Relaxed structures: Fm-3m HfN(100) on P-3m1 ZrSe2(0001)

8 cells of HfN(100) on 7 of ZrSe2(0001), with [01-1] along [1-100]; the film is strained by +4.1% and +3.0% in the plane and −1.0% along its normal. The learned potential PET-MAD placed the film on the substrate, for up to three pairs of terminations. DFT then relaxed up to 6 Å on each side of the interface, with the rest of the substrate held and the rest of the film rigid, and the same atoms of each slab alone.

The interface (48 Hf, 48 N, 56 Se and 28 Zr atoms), relaxed in r2SCAN+rVV10:
180
Lattice="0 6.5747 0 -13.2856 -3.2873 0 0 0 50.4" pbc="T T F"
Se -11.386 -2.192 7.419
Se -13.284 1.095 7.419
Se -9.488 1.095 7.419
Se -5.692 1.095 7.419
Se -1.896 1.095 7.419
Se -7.59 4.383 7.419
Se -3.795 4.383 7.419
Zr -11.393 -0.009 8.982
Zr -7.597 -0.009 8.982
Zr -3.801 -0.009 8.982
Zr -9.495 3.279 8.982
Zr -5.699 3.279 8.982
Zr -1.903 3.279 8.982
Zr -0.005 6.566 8.982
Se -9.491 -1.095 10.539
Se -5.695 -1.095 10.539
Se -11.389 2.193 10.539
Se -7.593 2.193 10.539
Se -3.797 2.193 10.539
Se -0.001 2.193 10.539
Se -1.899 5.48 10.539
Se -11.388 -2.192 13.558
Se -9.49 1.096 13.558
Se -5.694 1.096 13.558
Se -1.898 1.096 13.558
Se -7.592 4.383 13.558
Se -3.796 4.383 13.558
Se 0 4.383 13.558
Zr -11.388 0 15.125
Zr -7.592 0 15.125
Zr -3.796 0 15.125
Zr 0 0 15.125
Zr -9.49 3.287 15.125
Zr -5.694 3.287 15.125
Zr -1.898 3.287 15.125
Se -9.49 -1.096 16.693
Se -5.694 -1.096 16.693
Se -11.388 2.192 16.693
Se -7.592 2.192 16.693
Se -3.796 2.192 16.693
Se 0 2.192 16.693
Se -1.898 5.479 16.693
Se -11.388 -2.192 19.75
Se -9.49 1.096 19.75
Se -5.694 1.096 19.75
Se -1.898 1.096 19.75
Se -7.592 4.383 19.75
Se -3.796 4.383 19.75
Se 0 4.383 19.75
Zr -11.388 0 21.318
Zr -7.592 0 21.318
Zr -3.796 0 21.318
Zr 0 0 21.318
Zr -9.49 3.287 21.318
Zr -5.694 3.287 21.318
Zr -1.898 3.287 21.318
Se -9.49 -1.096 22.885
Se -5.694 -1.096 22.885
Se -11.388 2.192 22.885
Se -7.592 2.192 22.885
Se -3.796 2.192 22.885
Se 0 2.192 22.885
Se -1.898 5.479 22.885
Se -11.406 -2.181 25.873
Se -9.473 1.099 25.882
Se -5.686 1.087 25.907
Se -1.919 1.088 25.899
Se -7.595 4.415 25.875
Se -3.8 4.422 25.883
Se -0.001 4.407 25.87
Zr -11.383 0.015 27.401
Zr -0.011 0.008 27.435
Zr -9.498 3.305 27.395
Zr -5.697 3.305 27.395
Zr -1.897 3.303 27.392
Zr -7.583 0.008 27.456
Zr -3.799 0.001 27.485
Se -7.575 2.221 29.044
Se -3.802 2.232 29.046
Se -0.031 2.212 29.044
Se -9.542 -1.101 29.069
Se -5.714 -1.118 29.121
Se -11.343 2.194 29.054
Se -1.862 5.46 29.104
Hf -7.175 -1.069 31.746
Hf -3.89 5.509 31.746
Hf -0.592 5.505 31.747
N -12.183 -2.709 31.811
Hf -10.493 -1.07 31.75
N -12.187 0.566 31.814
N -8.861 0.587 31.813
N -5.539 0.604 31.819
N -2.22 0.599 31.817
Hf -10.55 2.217 31.754
Hf -7.211 2.215 31.767
Hf -3.879 2.217 31.772
Hf -0.544 2.216 31.761
N -8.86 3.844 31.817
N -5.541 3.823 31.828
N -2.225 3.829 31.825
N -10.525 -1.07 33.895
N -7.202 -1.071 33.874
N -10.523 2.218 33.903
N -7.202 2.218 33.925
N -3.881 2.218 33.933
N -0.561 2.219 33.917
N -3.881 5.505 33.867
N -0.559 5.505 33.882
Hf -12.184 -2.711 34.009
Hf -12.185 0.575 34.01
Hf -8.864 0.572 34.011
Hf -5.544 0.572 34.017
Hf -2.221 0.574 34.015
Hf -8.861 3.866 34.011
Hf -5.54 3.865 34.017
Hf -2.22 3.864 34.015
Hf -10.518 -1.069 36.181
Hf -7.2 -1.067 36.176
Hf -10.53 2.218 36.184
Hf -7.207 2.216 36.192
Hf -3.879 2.217 36.195
Hf -0.553 2.218 36.188
Hf -3.882 5.507 36.175
Hf -0.564 5.506 36.178
N -12.183 -2.713 36.259
N -12.184 0.574 36.259
N -8.864 0.579 36.259
N -5.541 0.581 36.261
N -2.219 0.579 36.261
N -8.863 3.857 36.26
N -5.542 3.855 36.262
N -2.22 3.856 36.261
Hf -12.184 -2.713 38.44
N -10.523 -1.07 38.44
N -7.202 -1.07 38.44
Hf -12.184 0.574 38.44
Hf -8.863 0.574 38.44
Hf -5.541 0.574 38.44
Hf -2.22 0.574 38.44
N -10.523 2.218 38.44
N -7.202 2.218 38.44
N -3.88 2.218 38.44
N -0.559 2.218 38.44
Hf -8.863 3.861 38.44
Hf -5.541 3.861 38.44
Hf -2.22 3.861 38.44
N -3.88 5.505 38.44
N -0.559 5.505 38.44
N -12.18 -2.715 40.696
Hf -10.523 -1.072 40.669
Hf -7.201 -1.072 40.669
N -12.18 0.573 40.696
N -8.859 0.573 40.696
N -5.537 0.573 40.696
N -2.216 0.573 40.696
Hf -10.523 2.215 40.669
Hf -7.201 2.215 40.669
Hf -3.88 2.215 40.669
Hf -0.558 2.215 40.669
N -8.859 3.86 40.696
N -5.537 3.86 40.696
N -2.216 3.86 40.696
Hf -3.88 5.503 40.669
Hf -0.558 5.503 40.669
Hf -12.18 -2.715 42.799
Hf -12.18 0.572 42.799
Hf -8.859 0.572 42.799
Hf -5.537 0.572 42.799
Hf -2.216 0.572 42.799
Hf -8.859 3.859 42.799
Hf -5.537 3.859 42.799
Hf -2.216 3.859 42.799
N -10.517 -1.071 42.971
N -7.195 -1.071 42.971
N -10.517 2.216 42.971
N -7.195 2.216 42.971
N -3.874 2.216 42.971
N -0.552 2.216 42.971
N -3.874 5.503 42.971
N -0.552 5.503 42.971

The strained slab of Fm-3m HfN(100) alone (48 Hf and 48 N atoms), relaxed in r2SCAN+rVV10:
96
Lattice="0 6.5747 0 -13.2856 -3.2873 0 0 0 25.6" pbc="T T F"
N -12.189 -2.704 7.182
N -12.189 0.583 7.182
N -8.867 0.583 7.182
N -5.546 0.583 7.182
N -2.224 0.583 7.182
N -8.867 3.871 7.182
N -5.546 3.871 7.182
N -2.224 3.871 7.182
Hf -10.528 -1.06 7.349
Hf -7.207 -1.06 7.349
Hf -10.528 2.227 7.349
Hf -7.207 2.227 7.349
Hf -3.885 2.227 7.349
Hf -0.564 2.227 7.349
Hf -3.885 5.514 7.349
Hf -0.564 5.514 7.349
N -10.528 -1.06 9.431
N -7.207 -1.06 9.431
N -10.528 2.227 9.431
N -7.207 2.227 9.431
N -3.885 2.227 9.431
N -0.564 2.227 9.431
N -3.885 5.514 9.431
N -0.564 5.514 9.431
Hf -12.189 -2.704 9.49
Hf -12.189 0.584 9.49
Hf -8.867 0.583 9.49
Hf -5.546 0.584 9.49
Hf -2.224 0.584 9.49
Hf -8.867 3.871 9.49
Hf -5.546 3.871 9.49
Hf -2.224 3.871 9.49
N -12.188 -2.704 11.73
Hf -10.528 -1.06 11.658
Hf -7.207 -1.06 11.658
N -12.188 0.584 11.73
N -8.867 0.584 11.73
N -5.546 0.584 11.73
N -2.224 0.584 11.73
Hf -10.528 2.227 11.658
Hf -7.207 2.227 11.658
Hf -3.885 2.227 11.658
Hf -0.564 2.227 11.658
N -8.867 3.871 11.73
N -5.546 3.871 11.73
N -2.224 3.871 11.73
Hf -3.885 5.514 11.658
Hf -0.564 5.515 11.658
Hf -12.189 -2.704 13.912
N -10.528 -1.06 13.912
N -7.207 -1.06 13.912
Hf -12.189 0.584 13.912
Hf -8.867 0.584 13.912
Hf -5.546 0.584 13.912
Hf -2.224 0.584 13.912
N -10.528 2.227 13.912
N -7.207 2.227 13.912
N -3.885 2.227 13.912
N -0.564 2.227 13.912
Hf -8.867 3.871 13.912
Hf -5.546 3.871 13.912
Hf -2.224 3.871 13.912
N -3.885 5.515 13.912
N -0.564 5.515 13.912
Hf -10.527 -1.062 16.141
Hf -7.206 -1.062 16.141
Hf -10.527 2.225 16.141
Hf -7.206 2.225 16.141
Hf -3.884 2.225 16.141
Hf -0.563 2.225 16.141
Hf -3.884 5.512 16.141
Hf -0.563 5.512 16.141
N -12.185 -2.705 16.169
N -12.185 0.582 16.169
N -8.864 0.582 16.169
N -5.542 0.582 16.169
N -2.221 0.582 16.169
N -8.864 3.87 16.169
N -5.542 3.87 16.169
N -2.221 3.87 16.169
Hf -12.185 -2.706 18.271
Hf -12.185 0.582 18.271
Hf -8.863 0.582 18.271
Hf -5.542 0.582 18.271
Hf -2.22 0.582 18.271
Hf -8.863 3.869 18.271
Hf -5.542 3.869 18.271
Hf -2.22 3.869 18.271
N -10.521 -1.062 18.444
N -7.2 -1.062 18.444
N -10.521 2.226 18.444
N -7.2 2.226 18.444
N -3.879 2.226 18.444
N -0.557 2.226 18.444
N -3.879 5.513 18.444
N -0.557 5.513 18.444
